Relaxed structures from a DFT study of these cases:
- tetrakis(dimethylamido)hafnium adsorbed on hydroxylated monoclinic HfO2(-111), with 2.3 terminal OH and 2.3 bridging OH per nm²
- the reaction O-H* + Hf(NMe2)4 → O-Hf(NMe2)3* + HNMe2 (Hf(NMe2)4 = tetrakis(dimethylamido)hafnium) on hydroxylated monoclinic HfO2(-111), with 2.3 terminal OH and 2.3 bridging OH per nm²
- the reaction Hf(NMe2)4 → Hf(NMe2)3* + NMe2* (with further changes of bonds; Hf(NMe2)4 = tetrakis(dimethylamido)hafnium) on hydroxylated monoclinic HfO2(-111), with 2.3 terminal OH and 2.3 bridging OH per nm²
- the reaction Hf(NMe2)4 → HfC6H18N3* + C2H6N(H)* (in which the surface's O-H bond parts, with what it took from the surface in brackets; Hf(NMe2)4 = tetrakis(dimethylamido)hafnium) on hydroxylated monoclinic HfO2(-111), with 2.3 terminal OH and 2.3 bridging OH per nm²

They can include metastable forms and reference structures, such as a clean host or a free molecule. Learned potentials proposed many of the starting structures, and made any amorphous part.

A slab (C8H36Hf37N4O78), relaxed in r2SCAN+rVV10 with the first 45 atoms held:
163
Lattice="11.8704 0 0 -4.9449 11.0328 0 0 0 32.5" pbc="T T F"
H 5.751 0.775 6.004
H 0.148 4.439 6
H 6.411 8.122 6.001
O 6.536 0.742 6.556
O 0.933 4.409 6.553
O 7.196 8.091 6.554
H 7.313 2.317 6.789
H 1.708 5.995 6.787
H -3.897 9.674 6.787
O 7.827 3.063 7.194
O 2.221 6.74 7.193
O -3.384 10.418 7.194
O 10.59 0.437 7.717
O 4.985 4.115 7.717
O -0.62 7.793 7.717
O 4.18 0.523 7.891
O -1.425 4.201 7.891
O 4.84 7.878 7.891
O 1.743 1.992 8.309
Hf 9.5 2.307 8.263
O 8.008 5.67 8.308
Hf 3.895 5.984 8.263
O 2.403 9.348 8.307
Hf -1.71 9.662 8.263
Hf 6.26 0.164 8.485
O 8.253 0.694 8.528
Hf 3.756 2.563 8.468
Hf 0.655 3.841 8.484
O 2.648 4.372 8.528
Hf -1.849 6.241 8.467
Hf 6.92 7.519 8.484
O -2.957 8.05 8.527
Hf 4.416 9.918 8.467
Hf 0.508 0.409 8.787
Hf 6.774 4.087 8.787
Hf 1.168 7.764 8.787
O 5.817 2.116 9.188
O 0.213 5.793 9.187
O 6.478 9.47 9.187
O -0.556 2.245 9.378
O 5.71 5.923 9.378
O 0.104 9.6 9.378
O 8.502 3.201 9.728
O 2.897 6.879 9.728
O -2.708 10.556 9.728
O 3.702 2.767 10.428
O -1.904 6.466 10.441
O 4.37 10.132 10.427
O 6.607 0.142 10.793
O 1.01 3.835 10.783
O 7.296 7.516 10.807
O 0.205 0.291 10.946
O 6.475 3.986 10.938
O 0.861 7.662 10.953
Hf 5.496 1.975 11.286
Hf -0.129 5.673 11.322
Hf 6.161 9.326 11.282
Hf -0.267 2.285 11.527
Hf 6.004 5.972 11.536
O 4.224 0.412 11.607
O -1.395 4.085 11.561
O 4.879 7.769 11.554
Hf 0.377 9.638 11.622
O 9.636 1.667 11.703
O 4.031 5.368 11.687
Hf 2.904 7.182 11.748
O -1.593 9.032 11.705
Hf -2.681 10.853 11.747
Hf 8.513 3.492 11.75
Hf 8.355 0.114 11.966
Hf 2.759 3.813 11.956
Hf -2.808 7.443 12.035
O 1.783 1.796 12.325
O 2.42 9.163 12.349
O 8.034 5.471 12.364
O 7.225 1.947 12.496
O 1.631 5.638 12.508
O -3.971 9.317 12.549
O 4.555 2.997 12.828
O 5.17 10.259 12.843
O -1.073 6.617 12.902
O -0.238 2.654 13.536
O 6.023 6.342 13.562
O 0.329 9.874 13.665
O 8.82 3.488 13.893
O 3.232 7.206 13.899
O 2.438 3.695 14.038
O -2.333 10.9 13.954
O 8.039 0.008 14.064
O -3.153 7.373 14.162
Hf 1.49 1.721 14.444
Hf 7.737 5.362 14.491
Hf 2.11 9.039 14.471
O 0.185 0.176 14.714
Hf -3.603 9.375 14.699
O 5.595 1.419 14.841
Hf 7.599 1.934 14.786
Hf 4.504 3.25 14.776
Hf 2.001 5.616 14.777
Hf 5.132 10.584 14.779
O 6.513 3.784 14.925
O 0.013 5.064 14.872
Hf -1.253 3.454 15.03
Hf -1.116 6.844 15.004
O 0.924 7.442 14.976
O 6.337 8.816 14.993
Hf 5.028 7.168 15.059
Hf -0.616 10.923 15.298
O 9.689 1.559 15.406
O 4.094 5.28 15.389
O 3.252 1.762 15.517
O 9.483 5.251 15.542
O 3.931 9.014 15.542
O -1.622 8.884 15.606
O 0.434 2.648 16.092
O 6.695 6.324 16.082
O 1.231 10.1 16.056
H 0.977 3.389 16.473
H 1.743 10.82 16.495
O 1.839 4.9 16.703
H 7.239 6.875 16.733
O -3.476 10.069 16.705
O 7.395 1.431 16.751
H -4.166 10.646 17.037
H 2.691 4.824 17.143
H 8.231 1.401 17.224
H 0.519 8.491 17.229
N -0.954 6.958 17.345
H 6.335 9.2 17.395
H 1.16 6.892 17.546
H 2.192 1.084 17.589
N -1.019 10.848 17.646
H -0.272 5.012 17.785
H -2.042 5.218 17.845
C 0.327 7.565 17.771
Hf -2.131 8.801 17.792
C 3.114 0.948 18.143
H 3.675 1.887 18.058
C -1.088 5.687 18.071
H 5.681 7.728 18.098
N 7.797 7.829 18.084
C 6.494 8.471 18.185
H 5.685 0.772 18.379
H 0.834 10.047 18.371
C 0.166 10.884 18.536
H 7.107 5.951 18.803
H 0.349 7.759 18.847
C 7.795 6.759 19.09
H 2.881 0.817 19.206
H -1.017 5.836 19.157
H 8.782 6.333 19.225
H 6.344 8.959 19.161
H -3.515 10.067 19.555
H -0.157 10.853 19.583
N -1.839 8.788 19.83
H 7.466 7.137 20.068
C -2.894 9.637 20.356
H -0.288 7.581 20.582
C -1.051 8.28 20.922
H -2.493 10.491 20.923
H -3.576 9.086 21.02
H -0.543 9.086 21.476
H -1.682 7.743 21.649

A slab (C8H36Hf37N4O78), relaxed in r2SCAN+rVV10 with the first 45 atoms held:
163
Lattice="11.8704 0 0 -4.9449 11.0328 0 0 0 32.5" pbc="T T F"
H 5.751 0.775 6.004
H 0.148 4.439 6
H 6.411 8.122 6.001
O 6.536 0.742 6.556
O 0.933 4.409 6.553
O 7.196 8.091 6.554
H 7.313 2.317 6.789
H 1.708 5.995 6.787
H -3.897 9.674 6.787
O 7.827 3.063 7.194
O 2.221 6.74 7.193
O -3.384 10.418 7.194
O 10.59 0.437 7.717
O 4.985 4.115 7.717
O -0.62 7.793 7.717
O 4.18 0.523 7.891
O -1.425 4.201 7.891
O 4.84 7.878 7.891
O 1.743 1.992 8.309
Hf 9.5 2.307 8.263
O 8.008 5.67 8.308
Hf 3.895 5.984 8.263
O 2.403 9.348 8.307
Hf -1.71 9.662 8.263
Hf 6.26 0.164 8.485
O 8.253 0.694 8.528
Hf 3.756 2.563 8.468
Hf 0.655 3.841 8.484
O 2.648 4.372 8.528
Hf -1.849 6.241 8.467
Hf 6.92 7.519 8.484
O -2.957 8.05 8.527
Hf 4.416 9.918 8.467
Hf 0.508 0.409 8.787
Hf 6.774 4.087 8.787
Hf 1.168 7.764 8.787
O 5.817 2.116 9.188
O 0.213 5.793 9.187
O 6.478 9.47 9.187
O -0.556 2.245 9.378
O 5.71 5.923 9.378
O 0.104 9.6 9.378
O 8.502 3.201 9.728
O 2.897 6.879 9.728
O -2.708 10.556 9.728
O 3.711 2.771 10.434
O -1.908 6.436 10.424
O 4.358 10.152 10.448
O 6.635 0.158 10.805
O 1.004 3.812 10.787
O 7.27 7.512 10.785
O 0.202 0.311 10.949
O 6.473 3.962 10.947
O 0.872 7.665 10.934
Hf 5.509 1.97 11.294
Hf -0.111 5.645 11.28
Hf 6.123 9.357 11.335
Hf 6.001 5.956 11.52
Hf 0.397 9.652 11.523
O 4.217 0.422 11.578
Hf -0.274 2.283 11.612
O -1.382 4.09 11.631
O 4.874 7.761 11.581
O 9.623 1.675 11.699
O 4.029 5.341 11.68
Hf 2.908 7.156 11.742
O -1.582 9.057 11.679
Hf -2.711 10.868 11.743
Hf 8.522 3.479 11.759
Hf -2.851 7.499 11.945
Hf 2.753 3.784 11.978
Hf 8.405 0.098 12.055
O 8.048 5.46 12.332
O 1.765 1.808 12.361
O 2.44 9.148 12.36
O 1.619 5.611 12.481
O -3.984 9.331 12.504
O 7.242 1.939 12.566
O -1.031 6.71 12.801
O 4.547 2.945 12.863
O 5.185 10.306 12.927
O 6.012 6.272 13.534
O 0.429 10.013 13.542
O -0.315 2.508 13.647
O 3.184 7.136 13.867
O -2.417 10.889 13.909
O 8.841 3.518 13.978
O -3.174 7.391 14.006
O 2.436 3.677 14.078
O 8.062 0.002 14.216
Hf 1.42 1.694 14.51
Hf 7.737 5.387 14.453
Hf 2.14 9.021 14.45
Hf -1.093 6.952 14.739
Hf 7.623 1.967 14.818
Hf 4.494 3.219 14.808
O 0.006 5.124 14.794
Hf 2 5.602 14.79
Hf -3.615 9.284 14.79
O 6.506 3.799 14.924
O 6.28 8.75 14.883
O 5.657 1.415 14.955
Hf 5.011 7.114 15.019
O 0.923 7.477 15.003
Hf -0.617 10.862 14.998
O 0.262 0.081 15.115
Hf 5.143 10.519 15.066
Hf -1.286 3.608 15.226
O 4.098 5.234 15.397
O -2.342 5.488 15.429
O -1.498 8.966 15.374
O 3.882 8.859 15.458
O 9.7 1.599 15.614
O 3.26 1.673 15.55
O 0.508 2.767 16.082
O 6.696 6.357 16.066
O 0.983 9.972 16.112
H 1.047 3.475 16.507
H 7.254 7.088 16.458
H 0.696 9.213 16.633
O 1.822 5.099 16.75
O -3.686 8.472 16.672
O 7.609 1.794 16.893
H -2.826 8.4 17.093
H 7.882 4.163 17.212
H 2.663 5.057 17.213
H 6.776 1.696 17.36
N 4.849 10.449 17.392
H 0.723 0.648 17.525
N 9.978 3.754 17.45
H 2.709 10.498 17.482
H 8.865 5.557 17.651
H 3.425 8.903 17.686
H 6.851 9.818 17.72
C 8.74 4.482 17.802
H -0.674 5.457 17.827
H 5.657 8.538 17.798
Hf 9.632 1.583 17.912
C 3.551 9.967 17.917
C 5.844 9.598 18.042
H 0.099 3.907 18.19
C -0.842 4.441 18.217
C 0.793 1.046 18.536
H 1.534 1.861 18.508
H 8.505 4.32 18.861
N -0.49 1.523 19.014
H 6.836 2.907 19.002
H 3.516 10.064 19.007
H 5.793 9.69 19.136
H 1.199 0.259 19.192
H -1.143 4.543 19.267
N 8.427 1.647 19.594
H 6.327 1.359 19.722
C 7.085 2.163 19.758
C -0.303 2.1 20.332
H 0.479 2.874 20.319
H 9.702 0.321 20.633
C 8.737 0.815 20.746
H 10.65 2.559 20.698
H 6.966 2.652 20.735
H 7.974 0.034 20.89
H 0.017 1.34 21.063
H 8.765 1.405 21.674

A slab (C8H36Hf37N4O78), relaxed in r2SCAN+rVV10 with the first 45 atoms held:
163
Lattice="11.8704 0 0 -4.9449 11.0328 0 0 0 32.5" pbc="T T F"
H 5.751 0.775 6.004
H 0.148 4.439 6
H 6.411 8.122 6.001
O 6.536 0.742 6.556
O 0.933 4.409 6.553
O 7.196 8.091 6.554
H 7.313 2.317 6.789
H 1.708 5.995 6.787
H -3.897 9.674 6.787
O 7.827 3.063 7.194
O 2.221 6.74 7.193
O -3.384 10.418 7.194
O 10.59 0.437 7.717
O 4.985 4.115 7.717
O -0.62 7.793 7.717
O 4.18 0.523 7.891
O -1.425 4.201 7.891
O 4.84 7.878 7.891
O 1.743 1.992 8.309
Hf 9.5 2.307 8.263
O 8.008 5.67 8.308
Hf 3.895 5.984 8.263
O 2.403 9.348 8.307
Hf -1.71 9.662 8.263
Hf 6.26 0.164 8.485
O 8.253 0.694 8.528
Hf 3.756 2.563 8.468
Hf 0.655 3.841 8.484
O 2.648 4.372 8.528
Hf -1.849 6.241 8.467
Hf 6.92 7.519 8.484
O -2.957 8.05 8.527
Hf 4.416 9.918 8.467
Hf 0.508 0.409 8.787
Hf 6.774 4.087 8.787
Hf 1.168 7.764 8.787
O 5.817 2.116 9.188
O 0.213 5.793 9.187
O 6.478 9.47 9.187
O -0.556 2.245 9.378
O 5.71 5.923 9.378
O 0.104 9.6 9.378
O 8.502 3.201 9.728
O 2.897 6.879 9.728
O -2.708 10.556 9.728
O 3.696 2.754 10.425
O -1.906 6.466 10.446
O 4.367 10.12 10.434
O 6.607 0.137 10.789
O 1.003 3.834 10.786
O 7.293 7.515 10.809
O 0.207 0.284 10.944
O 6.476 3.985 10.936
O 0.862 7.665 10.95
Hf 5.495 1.969 11.282
Hf -0.139 5.677 11.334
Hf 6.163 9.327 11.293
Hf -0.268 2.278 11.522
Hf 6.003 5.971 11.528
O 4.224 0.411 11.63
O -1.39 4.083 11.587
O 4.879 7.778 11.593
Hf 0.385 9.637 11.613
O 9.63 1.666 11.673
Hf 8.513 3.481 11.745
O 4.021 5.377 11.673
Hf 2.895 7.189 11.745
O -1.59 9.03 11.701
Hf -2.685 10.841 11.753
Hf 2.755 3.818 11.946
Hf 8.357 0.11 11.977
Hf -2.802 7.443 12.048
O 1.775 1.783 12.33
O 8.043 5.468 12.362
O 2.421 9.164 12.362
O 7.224 1.934 12.488
O 1.623 5.65 12.508
O -3.968 9.3 12.566
O 4.568 3.024 12.807
O -1.073 6.626 12.924
O 5.211 10.324 12.855
O -0.264 2.579 13.542
O 6.013 6.293 13.548
O 0.337 9.86 13.652
O 8.8 3.46 13.874
O 3.184 7.216 13.907
O 2.423 3.702 14.005
O -2.376 10.885 13.963
O 3.092 11.028 14.077
O -3.146 7.353 14.189
Hf 1.469 1.71 14.457
Hf 7.732 5.334 14.467
Hf 2.079 9.043 14.51
Hf 4.51 3.27 14.748
O 5.604 1.432 14.802
Hf 7.597 1.923 14.789
Hf 1.987 5.603 14.782
Hf -3.599 9.319 14.761
Hf 5.144 10.573 14.805
O 0.007 5.074 14.889
O 6.291 8.778 14.878
O 0.247 0.108 14.973
Hf -1.262 3.44 15.025
O 6.522 3.788 14.974
Hf 4.989 7.17 15.004
Hf -1.131 6.853 15.063
O 0.915 7.439 15.098
Hf -0.636 10.944 15.229
O 9.692 1.558 15.408
O 3.258 1.8 15.445
O 4.112 5.288 15.353
O 9.478 5.205 15.487
O -1.571 8.974 15.612
O 3.92 9.025 15.558
O 0.423 2.677 16.071
O 6.668 6.367 16.094
O 1.164 10.109 16.095
H 1 3.405 16.448
H 7.217 7.099 16.425
H 1.703 10.845 16.483
O 1.949 4.739 16.642
O 7.401 1.376 16.743
O -3.722 8.81 16.826
H 1.57 0.285 17.12
H 2.807 4.681 17.069
H 8.237 1.339 17.216
H 7.354 9.022 17.324
N -1.308 6.84 17.399
N 3.682 0.015 17.462
H 2.446 1.743 17.562
H 0.805 6.863 17.585
C 2.379 0.669 17.745
H 0.07 5.268 17.696
H 8.518 6.264 17.662
H 4.692 1.817 17.93
H -2.188 4.987 17.953
C -0.057 6.32 17.965
Hf -1.777 8.942 17.976
C -2.365 6.064 18.069
H 1.267 9.296 18.132
H 5.659 0.366 18.171
C 4.658 0.769 18.261
H 2.089 0.534 18.791
H 7.26 7.561 18.843
H -2.373 6.275 19.148
H -0.059 6.393 19.057
C 1.089 9.044 19.177
H 4.38 0.764 19.322
H 1.672 8.137 19.4
N -0.323 8.834 19.447
H 6.537 9.082 19.424
N -3.203 9.002 19.492
C 7.371 8.367 19.57
H 1.505 9.851 19.801
H 7.208 7.919 20.561
C -3.082 9.937 20.595
H -2.11 10.432 20.589
H -3.861 10.717 20.553
C -0.457 8.343 20.804
H 0.201 7.477 20.976
H -1.479 8.033 21.012
H -0.165 9.104 21.545
H -3.192 9.435 21.568

A slab (C8H36Hf37N4O78), relaxed in r2SCAN+rVV10 with the first 45 atoms held:
163
Lattice="11.8704 0 0 -4.9449 11.0328 0 0 0 32.5" pbc="T T F"
H 5.751 0.775 6.004
H 0.148 4.439 6
H 6.411 8.122 6.001
O 6.536 0.742 6.556
O 0.933 4.409 6.553
O 7.196 8.091 6.554
H 7.313 2.317 6.789
H 1.708 5.995 6.787
H -3.897 9.674 6.787
O 7.827 3.063 7.194
O 2.221 6.74 7.193
O -3.384 10.418 7.194
O 10.59 0.437 7.717
O 4.985 4.115 7.717
O -0.62 7.793 7.717
O 4.18 0.523 7.891
O -1.425 4.201 7.891
O 4.84 7.878 7.891
O 1.743 1.992 8.309
Hf 9.5 2.307 8.263
O 8.008 5.67 8.308
Hf 3.895 5.984 8.263
O 2.403 9.348 8.307
Hf -1.71 9.662 8.263
Hf 6.26 0.164 8.485
O 8.253 0.694 8.528
Hf 3.756 2.563 8.468
Hf 0.655 3.841 8.484
O 2.648 4.372 8.528
Hf -1.849 6.241 8.467
Hf 6.92 7.519 8.484
O -2.957 8.05 8.527
Hf 4.416 9.918 8.467
Hf 0.508 0.409 8.787
Hf 6.774 4.087 8.787
Hf 1.168 7.764 8.787
O 5.817 2.116 9.188
O 0.213 5.793 9.187
O 6.478 9.47 9.187
O -0.556 2.245 9.378
O 5.71 5.923 9.378
O 0.104 9.6 9.378
O 8.502 3.201 9.728
O 2.897 6.879 9.728
O -2.708 10.556 9.728
O 3.701 2.755 10.429
O -1.911 6.456 10.438
O 4.363 10.126 10.44
O 6.617 0.147 10.8
O 1.005 3.823 10.781
O 7.283 7.514 10.811
O 0.209 0.291 10.944
O 6.475 3.977 10.938
O 0.863 7.664 10.947
Hf 5.503 1.968 11.288
Hf -0.132 5.667 11.314
Hf 6.14 9.343 11.322
Hf -0.268 2.274 11.529
Hf 6.001 5.965 11.528
O 4.221 0.416 11.616
O -1.387 4.084 11.599
O 4.879 7.769 11.607
Hf 0.389 9.645 11.594
O 9.627 1.677 11.674
Hf 8.511 3.486 11.744
O 4.019 5.362 11.658
Hf 2.897 7.176 11.739
O -1.587 9.034 11.695
Hf -2.685 10.843 11.749
Hf 8.387 0.106 12.012
Hf 2.758 3.805 11.952
Hf -2.819 7.453 12.021
O 1.778 1.786 12.341
O 8.038 5.471 12.357
O 2.424 9.159 12.356
O 7.231 1.94 12.518
O 1.622 5.63 12.493
O -3.966 9.308 12.546
O 4.564 3.013 12.826
O -1.069 6.64 12.882
O 5.206 10.334 12.891
O -0.271 2.551 13.553
O 5.986 6.223 13.558
O 0.348 9.909 13.628
O 8.794 3.502 13.886
O 3.192 7.173 13.877
O 2.425 3.689 14.033
O -2.384 10.891 13.97
O -3.17 7.337 14.149
O 3.096 11.026 14.119
Hf 1.471 1.699 14.464
Hf 7.731 5.349 14.478
Hf 2.089 9.034 14.472
Hf -3.657 9.309 14.745
O 5.599 1.431 14.813
Hf 7.595 1.938 14.79
Hf 4.502 3.262 14.771
O -0.002 5.055 14.792
Hf 1.983 5.605 14.762
O 6.252 8.751 14.795
Hf 5.117 10.567 14.945
O 0.243 0.115 14.984
Hf -1.273 3.452 15.012
O 6.515 3.79 15.003
Hf -1.108 6.826 14.954
Hf 4.979 7.149 14.996
O 0.912 7.435 14.995
Hf -0.616 10.934 15.197
O 9.662 1.607 15.423
O 4.06 5.265 15.406
O 3.256 1.777 15.506
O 9.485 5.248 15.534
O -1.535 8.931 15.47
O 3.876 8.952 15.523
O 0.432 2.714 16.08
O 6.663 6.384 16.106
O 1.172 10.083 16.079
H 0.961 3.475 16.45
H 7.175 7.125 16.48
H 1.699 10.83 16.466
O 7.365 1.348 16.748
O 1.77 4.948 16.711
O -3.798 8.849 16.78
H 2.621 4.857 17.149
H 1.697 0.438 17.249
H 8.209 1.325 17.208
H 6.517 9.871 17.234
N -0.989 6.943 17.319
N 5.617 10.358 17.342
H -0.431 1.244 17.447
H 0.507 8.466 17.369
N -1.226 10.83 17.523
Hf -2.054 8.811 17.579
H 1.104 6.853 17.696
H 4.79 8.47 17.809
C 2.546 0.613 17.913
H 2.773 1.681 17.859
H -0.665 4.942 17.937
H -2.37 5.451 17.883
C 0.254 7.52 17.868
C 10.838 0.58 18.062
C -1.359 5.774 18.124
H 3.735 9.841 18.144
H 5.203 1.167 18.206
C 4.77 9.494 18.179
H 9.896 1.081 18.294
C 4.807 0.172 18.443
H 0.691 10.502 18.381
H 2.233 0.37 18.937
H 11.35 0.379 19.011
H 0.167 7.68 18.955
H 7.341 8.124 19.145
H -1.314 6.013 19.194
H 5.117 9.497 19.218
H 4.439 0.191 19.476
N -2.536 8.637 19.583
C 7.997 8.261 20.007
H -0.675 9.112 20.451
H 8.002 7.321 20.579
C -1.683 8.809 20.74
H 7.55 9.029 20.658
H -1.596 7.88 21.327
H -2.076 9.579 21.421

A slab (C8H36Hf37N4O78), relaxed in r2SCAN+rVV10 with the first 45 atoms held:
163
Lattice="11.8704 0 0 -4.9449 11.0328 0 0 0 32.5" pbc="T T F"
H 5.751 0.775 6.004
H 0.148 4.439 6
H 6.411 8.122 6.001
O 6.536 0.742 6.556
O 0.933 4.409 6.553
O 7.196 8.091 6.554
H 7.313 2.317 6.789
H 1.708 5.995 6.787
H -3.897 9.674 6.787
O 7.827 3.063 7.194
O 2.221 6.74 7.193
O -3.384 10.418 7.194
O 10.59 0.437 7.717
O 4.985 4.115 7.717
O -0.62 7.793 7.717
O 4.18 0.523 7.891
O -1.425 4.201 7.891
O 4.84 7.878 7.891
O 1.743 1.992 8.309
Hf 9.5 2.307 8.263
O 8.008 5.67 8.308
Hf 3.895 5.984 8.263
O 2.403 9.348 8.307
Hf -1.71 9.662 8.263
Hf 6.26 0.164 8.485
O 8.253 0.694 8.528
Hf 3.756 2.563 8.468
Hf 0.655 3.841 8.484
O 2.648 4.372 8.528
Hf -1.849 6.241 8.467
Hf 6.92 7.519 8.484
O -2.957 8.05 8.527
Hf 4.416 9.918 8.467
Hf 0.508 0.409 8.787
Hf 6.774 4.087 8.787
Hf 1.168 7.764 8.787
O 5.817 2.116 9.188
O 0.213 5.793 9.187
O 6.478 9.47 9.187
O -0.556 2.245 9.378
O 5.71 5.923 9.378
O 0.104 9.6 9.378
O 8.502 3.201 9.728
O 2.897 6.879 9.728
O -2.708 10.556 9.728
O 3.714 2.788 10.437
O -1.905 6.446 10.417
O 4.365 10.164 10.446
O 6.64 0.168 10.8
O 1.012 3.813 10.789
O 7.269 7.511 10.784
O 6.471 3.963 10.948
O 0.868 7.666 10.94
O 0.205 0.316 10.95
Hf 5.505 1.975 11.292
Hf -0.105 5.643 11.276
Hf 6.125 9.355 11.328
O 4.211 0.421 11.534
Hf 5.994 5.958 11.529
Hf 0.401 9.66 11.524
Hf -0.266 2.291 11.604
O -1.386 4.086 11.598
O 4.873 7.762 11.564
O 9.632 1.68 11.719
O 4.03 5.339 11.688
Hf 2.906 7.158 11.742
O -1.568 9.05 11.719
Hf -2.705 10.871 11.743
Hf 8.522 3.484 11.758
Hf -2.854 7.492 11.939
Hf 8.403 0.11 12.049
Hf 2.752 3.787 11.999
O 8.037 5.462 12.33
O 2.449 9.159 12.345
O 1.772 1.809 12.361
O 1.62 5.613 12.484
O -3.983 9.332 12.5
O 7.24 1.945 12.573
O -1.086 6.626 12.796
O 4.54 2.92 12.877
O 5.188 10.301 12.922
O 0.475 10.132 13.522
O -0.265 2.595 13.64
O 6.002 6.28 13.551
O 3.239 7.14 13.852
O -2.398 10.898 13.905
O 8.858 3.522 13.969
O -3.179 7.393 14.005
O 2.437 3.696 14.113
O 8.087 0.028 14.214
Hf 7.737 5.391 14.45
Hf 2.159 9.044 14.428
Hf 1.449 1.701 14.511
Hf -1.102 6.962 14.719
O 0.871 7.531 14.659
Hf 7.638 1.984 14.825
Hf 4.501 3.214 14.824
Hf 2.033 5.681 14.801
Hf -3.607 9.288 14.773
O 6.519 3.802 14.912
O 0.055 5.165 14.933
O 6.288 8.739 14.892
O 5.689 1.425 15.048
Hf 5.156 10.505 15.032
Hf -0.595 10.862 15.005
O 0.265 0.078 15.067
Hf 5.005 7.106 15.058
Hf -1.251 3.636 15.2
O 4.103 5.184 15.412
O -2.345 5.477 15.421
O 3.899 8.875 15.443
O -1.49 8.966 15.355
O 9.734 1.615 15.604
O 3.274 1.655 15.555
O 0.516 2.712 16.085
O 6.713 6.347 16.086
O 0.999 9.918 16.09
H 7.265 7.081 16.47
O 2.076 6.361 16.701
O -3.675 8.518 16.678
H 0.767 9.171 16.654
O 7.713 1.901 16.928
H 0.402 2.355 16.999
H -2.807 8.451 17.083
H 2.713 5.951 17.292
H 0.961 0.145 17.356
H 6.897 1.872 17.433
H 8.032 4.156 17.397
N 4.823 10.461 17.402
N 10.152 3.816 17.462
H 2.69 10.675 17.451
H -0.623 5.63 17.603
H 3.273 9.027 17.622
H 8.999 5.593 17.688
H 6.747 9.602 17.714
Hf 9.772 1.606 17.812
H 5.414 8.468 17.768
H 0.352 4.19 17.862
C 8.925 4.522 17.899
C 3.477 10.07 17.887
C -0.629 4.619 18.04
C 5.721 9.497 18.031
C 1.047 0.654 18.314
H 1.965 1.263 18.287
N -0.118 1.486 18.576
H 8.792 4.398 18.98
H 3.426 10.15 18.979
H -0.769 4.745 19.12
H 5.673 9.557 19.128
H -3.756 10.923 19.093
H 7.059 2.882 19.191
N 8.745 1.682 19.597
H 1.001 2.888 19.723
C 0.137 2.214 19.815
C 7.419 2.156 19.921
H 6.69 1.33 19.983
H -0.726 2.809 20.115
H 10.201 0.416 20.458
H 0.361 1.517 20.636
C 9.249 0.889 20.708
H 7.405 2.659 20.898
H 8.545 0.088 20.98
H 9.402 1.503 21.608
